Relaxed structures from a DFT study of these cases:
- tetrakis(dimethylamido)hafnium adsorbed on a full inhibitor layer of acetylacetone (enol) (bound by Hacac → C5H7O2* + ½ H2; 2.7 per nm²) on bare Cu(111)
- the reaction [C5H7O2]* + Hf(NMe2)4 → NMe2* + [C5H7O2]Hf(NMe2)3* (Hf(NMe2)4 = tetrakis(dimethylamido)hafnium) at a full inhibitor layer of acetylacetone (enol) (bound by Hacac → C5H7O2* + ½ H2; 2.7 per nm²) on bare Cu(111)
- tetrakis(dimethylamido)hafnium adsorbed on a full inhibitor layer of acetylacetone (enol) (bound by Hacac → C5H7O2* + ½ H2; 2.7 per nm²), less one molecule per cell, on bare Cu(111)
- the reaction [C5H7O2]* + Hf(NMe2)4 → NMe2* + [C5H7O2]Hf(NMe2)3* (Hf(NMe2)4 = tetrakis(dimethylamido)hafnium) at a full inhibitor layer of acetylacetone (enol) (bound by Hacac → C5H7O2* + ½ H2; 2.7 per nm²), less one molecule per cell, on bare Cu(111)
- the reaction Hf(NMe2)4 → Hf(NMe2)3* + NMe2* (Hf(NMe2)4 = tetrakis(dimethylamido)hafnium) at a full inhibitor layer of acetylacetone (enol) (bound by Hacac → C5H7O2* + ½ H2; 2.7 per nm²), less one molecule per cell, on bare Cu(111)
- the reaction Hf(NMe2)4 → C8H23HfN4* + H* (by C-H scission; Hf(NMe2)4 = tetrakis(dimethylamido)hafnium) at a full inhibitor layer of acetylacetone (enol) (bound by Hacac → C5H7O2* + ½ H2; 2.7 per nm²), less one molecule per cell, on bare Cu(111)

They can include metastable forms and reference structures, such as a clean host or a free molecule. Learned potentials proposed many of the starting structures, and made any amorphous part.

A slab (C15Cu108H21O6), relaxed in r2SCAN+rVV10 with the first 54 atoms held:
150
Lattice="13.0813 0 0 -6.5407 11.3288 0 0 0 25" pbc="T T F"
Cu 2.907 0 6
Cu 7.267 0 6
Cu 11.628 0 6
Cu 0.727 1.259 6
Cu 5.087 1.259 6
Cu 9.448 1.259 6
Cu -1.454 2.518 6
Cu 2.907 2.518 6
Cu 7.267 2.518 6
Cu 0.727 3.776 6
Cu 5.087 3.776 6
Cu 9.448 3.776 6
Cu -1.454 5.035 6
Cu 2.907 5.035 6
Cu 7.267 5.035 6
Cu -3.634 6.294 6
Cu 0.727 6.294 6
Cu 5.087 6.294 6
Cu -1.454 7.553 6
Cu 2.907 7.553 6
Cu 7.267 7.553 6
Cu -3.634 8.811 6
Cu 0.727 8.811 6
Cu 5.087 8.811 6
Cu -5.814 10.07 6
Cu -1.453 10.07 6
Cu 2.907 10.07 6
Cu 1.454 0 8.056
Cu 5.814 0 8.056
Cu 10.174 0 8.056
Cu -0.727 1.259 8.056
Cu 3.634 1.259 8.056
Cu 7.994 1.259 8.056
Cu 1.454 2.518 8.056
Cu 5.814 2.518 8.056
Cu 10.174 2.518 8.056
Cu -0.727 3.776 8.056
Cu 3.634 3.776 8.056
Cu 7.994 3.776 8.056
Cu -2.907 5.035 8.056
Cu 1.454 5.035 8.056
Cu 5.814 5.035 8.056
Cu -0.727 6.294 8.056
Cu 3.634 6.294 8.056
Cu 7.994 6.294 8.056
Cu -2.907 7.553 8.056
Cu 1.454 7.553 8.056
Cu 5.814 7.553 8.056
Cu -5.087 8.811 8.056
Cu -0.727 8.811 8.056
Cu 3.634 8.811 8.056
Cu -2.907 10.07 8.056
Cu 1.454 10.07 8.056
Cu 5.814 10.07 8.056
Cu 2.183 1.23 10.132
Cu 6.532 1.242 10.059
Cu 10.892 1.249 10.086
Cu -0.011 2.511 10.076
Cu 4.338 2.517 10.126
Cu 8.711 2.501 10.07
Cu 2.17 3.737 10.101
Cu 6.53 3.772 10.111
Cu 10.897 3.764 10.078
Cu -0.005 5.029 10.073
Cu 4.352 5.024 10.097
Cu 8.705 5.028 10.116
Cu -2.201 6.268 10.105
Cu 2.173 6.3 10.105
Cu 6.532 6.271 10.103
Cu -4.349 7.542 10.137
Cu 4.335 7.531 10.121
Cu 0.006 7.555 10.11
Cu -2.196 8.794 10.103
Cu 6.533 8.795 10.061
Cu 0.009 10.039 10.096
Cu -4.356 10.062 10.129
Cu 4.329 10.063 10.104
Cu -2.203 11.315 10.104
Cu 2.189 11.3 10.111
Cu 6.528 11.314 10.065
Cu 2.179 8.807 10.201
Cu 7.269 0.006 12.076
Cu 11.621 0.011 12.123
Cu 0.652 1.246 12.073
Cu 5.129 1.239 12.084
Cu 9.451 1.262 12.125
Cu 7.286 2.473 12.099
Cu 11.613 2.501 12.139
Cu 9.472 3.711 12.089
Cu 0.679 3.755 12.115
Cu -1.454 4.99 12.126
Cu 2.848 4.991 12.081
Cu 7.295 4.984 12.149
Cu 0.684 6.237 12.117
Cu 5.055 6.312 12.128
Cu -1.467 7.506 12.1
Cu 7.23 7.595 12.077
Cu 5.086 8.823 12.077
Cu -1.43 10.059 12.073
Cu 7.205 10.074 12.082
Cu 2.897 0 12.215
Cu 2.855 2.529 12.217
Cu 5.053 3.721 12.15
Cu -3.58 6.259 12.201
Cu 2.866 7.479 12.219
Cu -3.64 8.778 12.204
Cu 0.677 8.758 12.225
Cu 2.934 10.113 12.28
O 5.751 5.065 13.698
O 8.333 5.91 13.846
O -3.535 10.009 13.893
O 2.835 1.449 13.961
O 3.125 7.518 14.229
O 0.648 9.037 14.223
C 2.862 9.871 14.547
C 3.574 8.631 14.621
C 1.431 9.945 14.615
H 0.486 2.621 14.844
H 6.383 0.034 14.863
H 5.549 7.847 14.881
C 2.077 1.245 14.969
C 5.901 4.82 14.958
C 8.325 5.346 14.993
H 7.995 8.174 14.975
C -4.199 10.096 14.988
H 3.385 10.725 14.964
H 10.145 4.301 15.103
H 8.005 0.706 15.205
H 4.34 3.416 15.196
H 5.429 9.601 15.205
C 4.923 8.638 15.296
C 0.827 11.153 15.286
C 1.331 2.42 15.519
H 1.955 3.314 15.506
H 3.882 5.085 15.519
H -2.793 5.994 15.526
C -4.654 11.301 15.532
C 7.133 4.916 15.604
C 9.649 5.118 15.646
C 4.677 4.347 15.667
C -4.514 8.801 15.667
H -3.581 8.269 15.869
H 0.696 10.917 16.348
H 4.772 8.426 16.361
H -5.25 11.241 16.433
H 0.941 2.239 16.52
H 7.188 4.57 16.627
H -5.071 8.931 16.593
H 4.843 4.182 16.731
H 9.562 4.844 16.696

A slab (C23Cu108H45HfN4O6), relaxed in r2SCAN+rVV10 with the first 54 atoms held:
187
Lattice="13.0813 0 0 -6.5407 11.3288 0 0 0 27.5" pbc="T T F"
Cu 2.907 0 6
Cu 7.267 0 6
Cu 11.628 0 6
Cu 0.727 1.259 6
Cu 5.087 1.259 6
Cu 9.448 1.259 6
Cu -1.454 2.518 6
Cu 2.907 2.518 6
Cu 7.267 2.518 6
Cu 0.727 3.776 6
Cu 5.087 3.776 6
Cu 9.448 3.776 6
Cu -1.454 5.035 6
Cu 2.907 5.035 6
Cu 7.267 5.035 6
Cu -3.634 6.294 6
Cu 0.727 6.294 6
Cu 5.087 6.294 6
Cu -1.454 7.553 6
Cu 2.907 7.553 6
Cu 7.267 7.553 6
Cu -3.634 8.811 6
Cu 0.727 8.811 6
Cu 5.087 8.811 6
Cu -5.814 10.07 6
Cu -1.453 10.07 6
Cu 2.907 10.07 6
Cu 1.454 0 8.055
Cu 5.814 0 8.055
Cu 10.174 0 8.055
Cu -0.727 1.259 8.055
Cu 3.634 1.259 8.055
Cu 7.994 1.259 8.055
Cu 1.454 2.518 8.055
Cu 5.814 2.518 8.055
Cu 10.174 2.518 8.055
Cu -0.727 3.776 8.055
Cu 3.634 3.776 8.055
Cu 7.994 3.776 8.055
Cu -2.907 5.035 8.055
Cu 1.454 5.035 8.055
Cu 5.814 5.035 8.055
Cu -0.727 6.294 8.055
Cu 3.634 6.294 8.055
Cu 7.994 6.294 8.055
Cu -2.907 7.553 8.055
Cu 1.454 7.553 8.055
Cu 5.814 7.553 8.055
Cu -5.087 8.811 8.055
Cu -0.727 8.811 8.055
Cu 3.634 8.811 8.055
Cu -2.907 10.07 8.055
Cu 1.454 10.07 8.055
Cu 5.814 10.07 8.055
Cu 2.166 8.82 10.035
Cu 4.354 0.004 10.094
Cu 2.171 1.253 10.134
Cu 6.546 1.26 10.074
Cu 10.912 1.259 10.091
Cu -0.006 2.502 10.091
Cu 4.328 2.525 10.109
Cu 8.693 2.519 10.117
Cu 2.176 3.75 10.118
Cu 6.524 3.764 10.123
Cu 10.899 3.751 10.118
Cu 0.01 5.048 10.124
Cu 4.367 5.03 10.119
Cu 8.72 5.03 10.12
Cu -2.21 6.277 10.104
Cu 2.16 6.266 10.115
Cu 6.51 6.27 10.126
Cu 0.015 7.525 10.106
Cu 4.366 7.519 10.068
Cu 8.726 7.524 10.134
Cu -2.195 8.806 10.088
Cu 6.543 8.815 10.103
Cu -4.379 10.044 10.117
Cu -0.024 10.067 10.087
Cu 4.345 10.053 10.07
Cu 2.178 11.327 10.067
Cu 6.554 11.301 10.137
Cu 2.874 7.604 11.997
Cu 2.886 0.01 12.094
Cu 0.694 1.186 12.143
Cu 9.443 1.21 12.092
Cu 5.107 1.261 12.086
Cu 9.498 3.743 12.133
Cu 0.709 3.802 12.089
Cu -1.444 5.037 12.095
Cu 2.907 5.005 12.119
Cu 7.245 5.079 12.113
Cu -1.421 7.527 12.055
Cu 7.232 7.54 12.091
Cu -3.659 8.742 12.127
Cu 0.743 8.827 12.087
Cu 5.053 8.802 12.079
Cu 2.886 10.05 12.114
Cu -1.384 10.065 12.111
Cu 0.759 11.308 12.1
Cu 5.038 11.275 12.086
Cu 2.843 2.472 12.241
Cu 7.245 2.471 12.202
Cu 11.596 2.484 12.172
Cu 5.037 3.798 12.238
Cu -3.612 6.274 12.271
Cu 5.02 6.356 12.27
Cu 7.243 10.025 12.292
Cu 0.774 6.319 12.389
H 5.756 2.42 13.092
O -2.859 10.07 13.585
O -0.1 2.265 13.75
O 8.143 3.901 13.715
C 4.193 4.883 13.96
H 3.109 4.726 14.152
O 2.745 2.278 14.331
N 4.618 6.218 14.292
O -3.593 6.47 14.315
O 7.43 9.606 14.409
H 4.409 10.561 14.419
H 4.704 4.105 14.535
N 0.839 6.47 14.491
H 0.248 8.497 14.531
H -1.087 7.36 14.649
H 6.583 5.562 14.691
H 1.05 4.393 14.776
H -0.618 4.968 14.794
Hf 2.817 7.299 14.758
H -0.623 10.41 14.756
H 1.693 10.91 14.832
H 5.129 0.631 14.891
H 10.887 1.356 14.947
H 8.251 1.633 14.941
H 4.998 8.976 14.854
C -2.744 10.331 14.852
C -0.179 2.03 15.016
C 8.344 3.741 14.983
H 6.296 7.267 14.994
C -0.048 7.535 14.966
C 0.411 5.215 15.099
C 5.849 6.275 15.076
N 2.935 9.255 15.21
C 4.287 9.753 15.162
C -1.44 10.927 15.261
H 6.76 2.401 15.429
C 2.287 2.09 15.486
C 7.847 2.451 15.547
H 11.085 2.994 15.533
C 9.463 5.951 15.456
C -5.084 9.701 15.522
C 11.517 1.988 15.58
C 2.001 10.251 15.66
C 0.928 1.902 15.842
C 8.955 4.672 15.803
C -3.743 10.099 15.768
H 5.652 6.046 16.133
H -0.03 7.611 16.067
H 1.104 9.792 16.08
H 4.603 10.136 16.143
H 0.442 5.276 16.198
H 4.219 2.534 16.319
H 2.907 4.724 16.304
H -2.82 7.761 16.289
H -1.286 10.926 16.34
H 2.449 10.883 16.441
H 11.49 1.637 16.612
C 3.275 2.094 16.636
H 8.112 2.311 16.594
C -3.04 6.745 16.606
H 6.445 8.656 16.606
H 9.037 4.402 16.849
N 2.962 6.781 16.75
C 7.189 9.431 16.775
H -3.479 10.24 16.808
H 0.728 1.744 16.895
H 3.458 1.069 16.96
H -2.12 6.266 16.956
H 6.658 10.349 17.047
C 3.048 5.395 17.153
H -3.734 6.762 17.449
H 2.882 2.642 17.494
H 4.028 5.154 17.599
H 3.06 8.687 17.618
H -5.255 9.152 17.613
H 2.284 5.138 17.904
C 3.12 7.639 17.905
H 4.092 7.473 18.4
H 2.345 7.441 18.662

A slab (C23Cu108H45HfN4O6), relaxed in r2SCAN+rVV10 with the first 54 atoms held:
187
Lattice="13.0813 0 0 -6.5407 11.3288 0 0 0 27.5" pbc="T T F"
Cu 2.907 0 6
Cu 7.267 0 6
Cu 11.628 0 6
Cu 0.727 1.259 6
Cu 5.087 1.259 6
Cu 9.448 1.259 6
Cu -1.454 2.518 6
Cu 2.907 2.518 6
Cu 7.267 2.518 6
Cu 0.727 3.776 6
Cu 5.087 3.776 6
Cu 9.448 3.776 6
Cu -1.454 5.035 6
Cu 2.907 5.035 6
Cu 7.267 5.035 6
Cu -3.634 6.294 6
Cu 0.727 6.294 6
Cu 5.087 6.294 6
Cu -1.454 7.553 6
Cu 2.907 7.553 6
Cu 7.267 7.553 6
Cu -3.634 8.811 6
Cu 0.727 8.811 6
Cu 5.087 8.811 6
Cu -5.814 10.07 6
Cu -1.453 10.07 6
Cu 2.907 10.07 6
Cu 1.454 0 8.055
Cu 5.814 0 8.055
Cu 10.174 0 8.055
Cu -0.727 1.259 8.055
Cu 3.634 1.259 8.055
Cu 7.994 1.259 8.055
Cu 1.454 2.518 8.055
Cu 5.814 2.518 8.055
Cu 10.174 2.518 8.055
Cu -0.727 3.776 8.055
Cu 3.634 3.776 8.055
Cu 7.994 3.776 8.055
Cu -2.907 5.035 8.055
Cu 1.454 5.035 8.055
Cu 5.814 5.035 8.055
Cu -0.727 6.294 8.055
Cu 3.634 6.294 8.055
Cu 7.994 6.294 8.055
Cu -2.907 7.553 8.055
Cu 1.454 7.553 8.055
Cu 5.814 7.553 8.055
Cu -5.087 8.811 8.055
Cu -0.727 8.811 8.055
Cu 3.634 8.811 8.055
Cu -2.907 10.07 8.055
Cu 1.454 10.07 8.055
Cu 5.814 10.07 8.055
Cu 2.164 8.817 10.032
Cu 2.17 1.253 10.139
Cu 6.539 1.264 10.083
Cu 10.893 1.256 10.109
Cu -0.008 2.499 10.09
Cu 4.329 2.53 10.12
Cu 8.708 2.52 10.099
Cu 2.173 3.747 10.117
Cu 6.527 3.749 10.145
Cu 10.898 3.751 10.123
Cu 0.007 5.042 10.121
Cu 4.358 5.045 10.095
Cu 8.716 5.029 10.123
Cu -2.211 6.276 10.104
Cu 2.156 6.263 10.115
Cu 6.511 6.267 10.126
Cu 0.012 7.518 10.103
Cu 4.367 7.522 10.068
Cu 8.727 7.522 10.135
Cu -2.192 8.803 10.088
Cu 6.546 8.813 10.103
Cu -4.376 10.044 10.121
Cu -0.011 10.082 10.103
Cu 4.346 10.054 10.067
Cu -2.196 11.317 10.077
Cu 2.178 11.322 10.057
Cu 6.555 11.301 10.13
Cu 2.875 7.596 11.993
Cu 2.887 0.006 12.102
Cu 0.702 1.187 12.147
Cu 9.448 1.205 12.13
Cu 5.082 1.277 12.056
Cu 0.716 3.799 12.088
Cu 9.499 3.759 12.141
Cu -1.438 5.039 12.095
Cu 2.902 5.002 12.113
Cu 7.239 5.063 12.12
Cu -1.422 7.527 12.057
Cu 7.238 7.531 12.092
Cu -3.658 8.74 12.131
Cu 0.743 8.827 12.082
Cu 5.061 8.799 12.08
Cu 2.894 10.029 12.094
Cu -1.39 10.065 12.104
Cu 0.737 11.316 12.141
Cu 5.048 11.27 12.081
Cu 7.236 2.472 12.207
Cu 11.594 2.488 12.169
Cu 5.036 3.807 12.184
Cu 2.865 2.468 12.257
Cu -3.617 6.271 12.273
Cu 5.017 6.356 12.262
Cu 7.244 10.021 12.282
Cu 0.775 6.322 12.388
H 8.025 1.155 13.079
O -2.849 10.066 13.59
O -0.122 2.272 13.745
O 8.064 3.873 13.737
C 4.247 4.853 13.927
H 3.183 4.637 14.153
N 4.625 6.197 14.284
O -3.505 6.364 14.319
O 2.717 2.275 14.358
O 7.472 9.556 14.432
H 4.819 4.084 14.464
N 0.859 6.477 14.487
H 0.271 8.504 14.527
H 4.452 10.588 14.453
H 6.624 5.634 14.642
H -1.067 7.37 14.65
H -0.596 10.446 14.747
H 1.079 4.401 14.776
H -0.59 4.969 14.791
Hf 2.838 7.304 14.752
H 5.039 8.986 14.815
H 5.114 0.647 14.866
H 10.831 1.409 14.912
C -2.718 10.317 14.858
H 1.835 11.001 14.91
C -0.218 2.032 15.009
C 8.166 3.766 15.022
H 6.254 7.304 15.012
C -0.027 7.544 14.964
C 0.436 5.221 15.097
C 5.857 6.29 15.061
H 7.884 1.672 15.232
N 2.98 9.261 15.209
C 4.336 9.752 15.165
H 6.413 2.606 15.312
C -1.425 10.947 15.251
C 2.245 2.071 15.506
H 11.063 3.028 15.534
C 9.484 5.872 15.47
C -5.04 9.646 15.544
C 11.473 2.012 15.563
C 7.46 2.596 15.632
C 2.063 10.262 15.692
C 0.88 1.885 15.844
C 8.846 4.657 15.833
C -3.699 10.052 15.785
H 1.126 9.814 16.021
H 5.684 6.01 16.11
H -0.005 7.62 16.065
H 0.465 5.284 16.196
H 4.666 10.095 16.156
H 2.958 4.718 16.27
H -2.818 7.677 16.326
H -1.265 10.967 16.329
H 4.174 2.482 16.363
H 2.494 10.804 16.549
H 11.43 1.64 16.587
C -2.962 6.636 16.609
H 6.469 8.621 16.62
C 3.217 2.062 16.669
H 7.516 2.589 16.72
N 2.988 6.771 16.738
H -1.985 6.195 16.833
C 7.241 9.364 16.8
H -3.426 10.189 16.824
H 0.669 1.718 16.894
H 8.849 4.426 16.891
H 3.374 1.036 17.004
C 3.076 5.382 17.128
H 6.747 10.29 17.111
H 2.823 2.625 17.516
H -3.564 6.572 17.517
H 4.048 5.145 17.592
H 3.093 8.671 17.621
H -5.198 9.037 17.618
H 2.298 5.11 17.86
C 3.145 7.619 17.899
H 4.112 7.444 18.399
H 2.364 7.421 18.651
